Relaxed surfaces of Cd2GeP4 (Pnma)

Miller indices refer to the conventional cell with roughly a = 7.0 Å, b = 7.2 Å, c = 12.2 Å. A slab's termination, or an adsorbate's site, needn't be the most stable one. Unless it was free, the lattice is the bulk crystal's, which may come from another functional.

A (001) slab with O added as an adsorbate (Cd8Ge4OP16), relaxed in r2SCAN with the first 18 atoms held:
29
Lattice="7.043 0 0 0 7.0562 0 0 0 24.7754" pbc="T T F"
P 3.638 3.229 5.745
P 6.926 3.229 5.745
Cd 3.534 0.905 6.754
Cd 7.03 0.905 6.754
Ge 1.761 4.005 6.936
P 5.282 4.099 6.946
P 1.761 6.269 7.491
P 5.282 0.679 8.693
P 1.761 2.851 9.008
Ge 5.282 2.956 9.038
Cd 0.193 6.345 9.71
Cd 3.329 6.345 9.71
P 0.131 3.794 10.15
P 3.39 3.794 10.15
P 0.131 0.266 12.126
P 3.39 0.266 12.126
Cd 0.193 2.817 12.566
Cd 3.329 2.817 12.566
P 1.761 6.319 13.225
Ge 5.282 6.496 13.227
P 5.284 4.231 13.508
P 1.761 2.644 14.809
Ge 1.76 0.356 15.321
O 5.281 1.869 15.443
P 5.282 0.349 15.47
Cd 3.614 4.236 15.513
Cd 6.956 4.242 15.514
P 3.574 6.569 16.583
P 6.991 6.573 16.586

A (001) slab with O added as an adsorbate (Cd8Ge4OP16), relaxed in r2SCAN with the first 18 atoms held:
29
Lattice="7.043 0 0 0 7.0562 0 0 0 24.7754" pbc="T T F"
P 3.638 3.229 5.745
P 6.926 3.229 5.745
Cd 3.534 0.905 6.754
Cd 7.03 0.905 6.754
Ge 1.761 4.005 6.936
P 5.282 4.099 6.946
P 1.761 6.269 7.491
P 5.282 0.679 8.693
P 1.761 2.851 9.008
Ge 5.282 2.956 9.038
Cd 0.193 6.345 9.71
Cd 3.329 6.345 9.71
P 0.131 3.794 10.15
P 3.39 3.794 10.15
P 0.131 0.266 12.126
P 3.39 0.266 12.126
Cd 0.193 2.817 12.566
Cd 3.329 2.817 12.566
P 1.758 6.346 13.248
Ge 5.298 6.522 13.281
P 5.224 4.223 13.589
P 1.775 2.702 14.796
Ge 1.75 0.453 15.327
P 5.303 0.592 15.371
Cd 3.395 4.507 15.539
Cd 6.643 3.667 15.634
P 3.63 6.804 16.539
P 6.929 6.925 16.757
O 6.948 5.374 16.91

A (001) slab with O added as an adsorbate (Cd8Ge4OP16), relaxed in r2SCAN with the first 18 atoms held:
29
Lattice="7.043 0 0 0 7.0562 0 0 0 24.7754" pbc="T T F"
P 3.638 3.229 5.745
P 6.926 3.229 5.745
Cd 3.534 0.905 6.754
Cd 7.03 0.905 6.754
Ge 1.761 4.005 6.936
P 5.282 4.099 6.946
P 1.761 6.269 7.491
P 5.282 0.679 8.693
P 1.761 2.851 9.008
Ge 5.282 2.956 9.038
Cd 0.193 6.345 9.71
Cd 3.329 6.345 9.71
P 0.131 3.794 10.15
P 3.39 3.794 10.15
P 0.131 0.266 12.126
P 3.39 0.266 12.126
Cd 0.193 2.817 12.566
Cd 3.329 2.817 12.566
P 1.753 6.356 13.249
Ge 5.29 6.479 13.244
P 5.265 4.199 13.596
P 1.769 2.737 14.781
Ge 1.78 0.481 15.312
P 5.22 0.596 15.313
Cd 6.938 4.247 15.62
Cd 3.509 4.446 15.552
P 6.903 6.671 16.451
P 3.615 6.773 16.545
O 6.862 0.015 17.888

A (001) slab with O added as an adsorbate (Cd8Ge4OP16), relaxed in r2SCAN with the first 18 atoms held:
29
Lattice="7.043 0 0 0 7.0562 0 0 0 24.7754" pbc="T T F"
P 3.638 3.229 5.745
P 6.926 3.229 5.745
Cd 3.534 0.905 6.754
Cd 7.03 0.905 6.754
Ge 1.761 4.005 6.936
P 5.282 4.099 6.946
P 1.761 6.269 7.491
P 5.282 0.679 8.693
P 1.761 2.851 9.008
Ge 5.282 2.956 9.038
Cd 0.193 6.345 9.71
Cd 3.329 6.345 9.71
P 0.131 3.794 10.15
P 3.39 3.794 10.15
P 0.131 0.266 12.126
P 3.39 0.266 12.126
Cd 0.193 2.817 12.566
Cd 3.329 2.817 12.566
Ge 5.283 6.436 13.229
P 1.761 6.396 13.288
P 5.283 4.092 13.533
P 1.76 2.805 14.743
O 5.283 3.937 15.138
P 5.285 0.507 15.298
Ge 1.764 0.556 15.331
Cd 0.237 4.504 15.878
Cd 3.286 4.504 15.876
P 3.609 6.884 16.579
P 6.96 6.885 16.581
